Relaxed structures: Bi2O2BrI

One point defect at a time was put into a sheet of Bi2O2BrI: Bi vacancy (site 1 of 2); I-on-Br antisite; Bi-on-I antisite. The perfect cell has 24 atoms. Its lattice was held, and the atoms relaxed.

A sheet of Bi2O2BrI, relaxed in r2SCAN:
24
Lattice="7.9195 0 0 0 7.9195 0 0 0 18.983" pbc="T T F"
I 0 0 6.524
I 3.96 0 6.524
I 0 3.96 6.524
I 3.96 3.96 6.524
Bi 1.98 1.98 8.408
Bi 5.94 1.98 8.408
Bi 1.98 5.94 8.408
Bi 5.94 5.94 8.408
O 1.98 0 9.642
O 5.94 0 9.642
O 0 1.98 9.642
O 3.96 1.98 9.642
O 1.98 3.96 9.642
O 5.94 3.96 9.642
O 0 5.94 9.642
O 3.96 5.94 9.642
Bi 0 0 10.877
Bi 3.96 0 10.877
Bi 0 3.96 10.877
Bi 3.96 3.96 10.877
Br 1.98 1.98 12.457
Br 5.94 1.98 12.457
Br 1.98 5.94 12.457
Br 5.94 5.94 12.457

A sheet of Bi2O2BrI, relaxed in PBEsol:
24
Lattice="7.8654 0 0 0 7.8654 0 0 0 18.983" pbc="T T F"
I 0 0 6.553
I 3.933 0 6.553
I 0 3.933 6.553
I 3.933 3.933 6.553
Bi 1.966 1.966 8.398
Bi 5.899 1.966 8.398
Bi 1.966 5.899 8.398
Bi 5.899 5.899 8.398
O 1.966 0 9.641
O 5.899 0 9.641
O 0 1.966 9.641
O 3.933 1.966 9.641
O 1.966 3.933 9.641
O 5.899 3.933 9.641
O 0 5.899 9.641
O 3.933 5.899 9.641
Bi 0 0 10.885
Bi 3.933 0 10.885
Bi 0 3.933 10.885
Bi 3.933 3.933 10.885
Br 1.966 1.966 12.433
Br 5.899 1.966 12.433
Br 1.966 5.899 12.433
Br 5.899 5.899 12.433

A sheet of Bi2O2BrI, relaxed in r2SCAN+D4:
24
Lattice="7.8936 0 0 0 7.8936 0 0 0 18.983" pbc="T T F"
I 0 0 6.526
I 3.947 0 6.526
I 0 3.947 6.526
I 3.947 3.947 6.526
Bi 1.973 1.973 8.406
Bi 5.92 1.973 8.406
Bi 1.973 5.92 8.406
Bi 5.92 5.92 8.406
O 1.973 0 9.642
O 5.92 0 9.642
O 0 1.973 9.642
O 3.947 1.973 9.642
O 1.973 3.947 9.642
O 5.92 3.947 9.642
O 0 5.92 9.642
O 3.947 5.92 9.642
Bi 0 0 10.879
Bi 3.947 0 10.879
Bi 0 3.947 10.879
Bi 3.947 3.947 10.879
Br 1.973 1.973 12.455
Br 5.92 1.973 12.455
Br 1.973 5.92 12.455
Br 5.92 5.92 12.455

A neutral Bi vacancy (site 1 of 2) in a sheet of Bi2O2BrI, 24-atom cell, spin-polarized, relaxed in r2SCAN:
23
Lattice="7.9195 0 0 0 7.9195 0 0 0 18.983" pbc="T T F"
I 3.96 0 6.065
I 0 3.96 6.065
I 3.96 3.96 6.125
I 0 0 6.24
Bi 1.966 1.966 8.634
Bi 5.953 1.966 8.634
Bi 1.966 5.953 8.634
Bi 5.953 5.953 8.634
O 2.22 0 9.553
O 5.699 0 9.553
O 0 2.22 9.553
O 0 5.699 9.553
O 3.96 2.063 9.761
O 2.063 3.96 9.761
O 5.857 3.96 9.761
O 3.96 5.857 9.761
Bi 3.96 0 10.974
Bi 0 3.96 10.974
Bi 3.96 3.96 11.108
Br 2.027 2.027 12.487
Br 5.893 2.027 12.487
Br 2.027 5.893 12.487
Br 5.893 5.893 12.487

A neutral Bi vacancy (site 1 of 2) in a sheet of Bi2O2BrI, 24-atom cell, spin-polarized, relaxed in PBEsol:
23
Lattice="7.8654 0 0 0 7.8654 0 0 0 18.983" pbc="T T F"
I 3.933 0 6.16
I 0 3.933 6.16
I 3.933 3.933 6.227
I 0 0 6.312
Bi 1.952 1.952 8.597
Bi 5.913 1.952 8.597
Bi 1.952 5.913 8.597
Bi 5.913 5.913 8.597
O 2.192 0 9.551
O 5.674 0 9.551
O 0 2.192 9.551
O 0 5.674 9.551
O 3.933 2.048 9.743
O 2.048 3.933 9.743
O 5.817 3.933 9.743
O 3.933 5.817 9.743
Bi 3.933 0 10.962
Bi 0 3.933 10.962
Bi 3.933 3.933 11.091
Br 2.029 2.029 12.464
Br 5.836 2.029 12.464
Br 2.029 5.836 12.464
Br 5.836 5.836 12.464

A neutral Bi vacancy (site 1 of 2) in a sheet of Bi2O2BrI, 24-atom cell, spin-polarized, relaxed in r2SCAN+D4:
23
Lattice="7.8936 0 0 0 7.8936 0 0 0 18.983" pbc="T T F"
I 3.947 0 6.084
I 0 3.947 6.084
I 3.947 3.947 6.143
I 0 0 6.261
Bi 1.959 1.959 8.626
Bi 5.935 1.959 8.626
Bi 1.959 5.935 8.626
Bi 5.935 5.935 8.626
O 2.208 0 9.553
O 5.685 0 9.553
O 0 2.208 9.553
O 0 5.685 9.553
O 3.947 2.057 9.758
O 2.057 3.947 9.758
O 5.837 3.947 9.758
O 3.947 5.837 9.758
Bi 3.947 0 10.973
Bi 0 3.947 10.973
Bi 3.947 3.947 11.1
Br 2.013 2.013 12.481
Br 5.881 2.013 12.481
Br 2.013 5.881 12.481
Br 5.881 5.881 12.481

A neutral I-on-Br antisite in a sheet of Bi2O2BrI, 24-atom cell, relaxed in r2SCAN:
24
Lattice="7.9195 0 0 0 7.9195 0 0 0 18.983" pbc="T T F"
I 0.001 0.001 6.51
I 3.959 0.001 6.51
I 0.001 3.959 6.51
I 3.959 3.959 6.51
Bi 1.98 1.98 8.395
Bi 5.94 1.98 8.398
Bi 1.98 5.94 8.398
Bi 5.94 5.94 8.388
O 1.98 0.005 9.636
O 5.94 0 9.622
O 0.005 1.98 9.636
O 3.954 1.98 9.636
O 1.98 3.954 9.636
O 5.94 3.96 9.622
O 0 5.94 9.622
O 3.96 5.94 9.622
Bi 3.963 3.963 10.864
Bi 7.916 3.963 10.864
Bi 3.963 7.916 10.864
Bi 7.916 7.916 10.864
Br 5.94 1.98 12.433
Br 1.98 5.94 12.433
Br 5.94 5.94 12.451
I 1.98 1.98 12.772

A neutral I-on-Br antisite in a sheet of Bi2O2BrI, 24-atom cell, relaxed in PBEsol:
24
Lattice="7.8654 0 0 0 7.8654 0 0 0 18.983" pbc="T T F"
I 0.001 0.001 6.54
I 3.931 0.001 6.54
I 0.001 3.931 6.54
I 3.931 3.931 6.54
Bi 1.966 1.966 8.387
Bi 5.899 1.966 8.388
Bi 1.966 5.899 8.388
Bi 5.899 5.899 8.377
O 1.966 0.004 9.636
O 5.899 -0.001 9.621
O 0.004 1.966 9.636
O 3.928 1.966 9.636
O 1.966 3.928 9.636
O 5.899 3.933 9.621
O -0.001 5.899 9.621
O 3.933 5.899 9.621
Bi 3.937 3.937 10.872
Bi 7.861 3.937 10.872
Bi 3.937 7.861 10.872
Bi 7.861 7.861 10.872
Br 5.899 1.966 12.414
Br 1.966 5.899 12.414
Br 5.899 5.899 12.428
I 1.966 1.966 12.732

A neutral I-on-Br antisite in a sheet of Bi2O2BrI, 24-atom cell, relaxed in r2SCAN+D4:
24
Lattice="7.8936 0 0 0 7.8936 0 0 0 18.983" pbc="T T F"
I 0.001 0.001 6.512
I 3.946 0.001 6.512
I 0.001 3.946 6.512
I 3.946 3.946 6.512
Bi 1.973 1.973 8.394
Bi 5.92 1.973 8.396
Bi 1.973 5.92 8.396
Bi 5.92 5.92 8.386
O 1.973 0.005 9.636
O 5.92 0 9.622
O 0.005 1.973 9.636
O 3.942 1.973 9.636
O 1.973 3.942 9.636
O 5.92 3.947 9.622
O 0 5.92 9.622
O 3.947 5.92 9.622
Bi 3.951 3.951 10.866
Bi 7.89 3.951 10.866
Bi 3.951 7.89 10.866
Bi 7.89 7.89 10.866
Br 5.92 1.973 12.431
Br 1.973 5.92 12.431
Br 5.92 5.92 12.45
I 1.973 1.973 12.77

A neutral Bi-on-I antisite in a sheet of Bi2O2BrI, 24-atom cell, spin-polarized, relaxed in r2SCAN:
24
Lattice="7.9195 0 0 0 7.9195 0 0 0 18.983" pbc="T T F"
Bi 0 0 6.144
I 3.96 0 6.477
I 0 3.96 6.477
I 3.96 3.96 6.573
Bi 1.946 1.946 8.428
Bi 5.973 1.946 8.428
Bi 1.946 5.973 8.428
Bi 5.973 5.973 8.428
O 3.96 1.959 9.648
O 1.959 3.96 9.648
O 5.96 3.96 9.648
O 3.96 5.96 9.648
O 1.979 0 9.679
O 5.941 0 9.679
O 0 1.979 9.679
O 0 5.941 9.679
Bi 3.96 3.96 10.843
Bi 0 0 10.937
Bi 3.96 0 10.908
Bi 0 3.96 10.908
Br 1.977 1.977 12.479
Br 5.943 1.977 12.479
Br 1.977 5.943 12.479
Br 5.943 5.943 12.479

A neutral Bi-on-I antisite in a sheet of Bi2O2BrI, 24-atom cell, spin-polarized, relaxed in PBEsol (doubtful):
24
Lattice="7.8654 0 0 0 7.8654 0 0 0 18.983" pbc="T T F"
Bi 0 0 6.273
I 3.933 0 6.428
I 0 3.933 6.428
I 3.933 3.933 6.619
Bi 1.93 1.93 8.423
Bi 5.935 1.93 8.423
Bi 1.93 5.935 8.423
Bi 5.935 5.935 8.423
O 3.933 1.939 9.642
O 1.939 3.933 9.642
O 5.926 3.933 9.642
O 3.933 5.926 9.642
O 1.967 0 9.683
O 5.899 0 9.683
O 0 1.967 9.683
O 0 5.899 9.683
Bi 3.933 3.933 10.845
Bi 0 0 10.947
Bi 3.933 0 10.92
Bi 0 3.933 10.92
Br 1.967 1.967 12.458
Br 5.899 1.967 12.458
Br 1.967 5.899 12.458
Br 5.899 5.899 12.458

A neutral Bi-on-I antisite in a sheet of Bi2O2BrI, 24-atom cell, spin-polarized, relaxed in r2SCAN+D4:
24
Lattice="7.8936 0 0 0 7.8936 0 0 0 18.983" pbc="T T F"
Bi 0 0 6.151
I 3.947 0 6.477
I 0 3.947 6.477
I 3.947 3.947 6.577
Bi 1.94 1.94 8.426
Bi 5.954 1.94 8.426
Bi 1.94 5.954 8.426
Bi 5.954 5.954 8.426
O 3.947 1.953 9.647
O 1.953 3.947 9.647
O 5.94 3.947 9.647
O 3.947 5.94 9.647
O 1.972 0 9.679
O 5.921 0 9.679
O 0 1.972 9.679
O 0 5.921 9.679
Bi 3.947 3.947 10.845
Bi 0 0 10.937
Bi 3.947 0 10.909
Bi 0 3.947 10.909
Br 1.971 1.971 12.478
Br 5.922 1.971 12.478
Br 1.971 5.922 12.478
Br 5.922 5.922 12.478
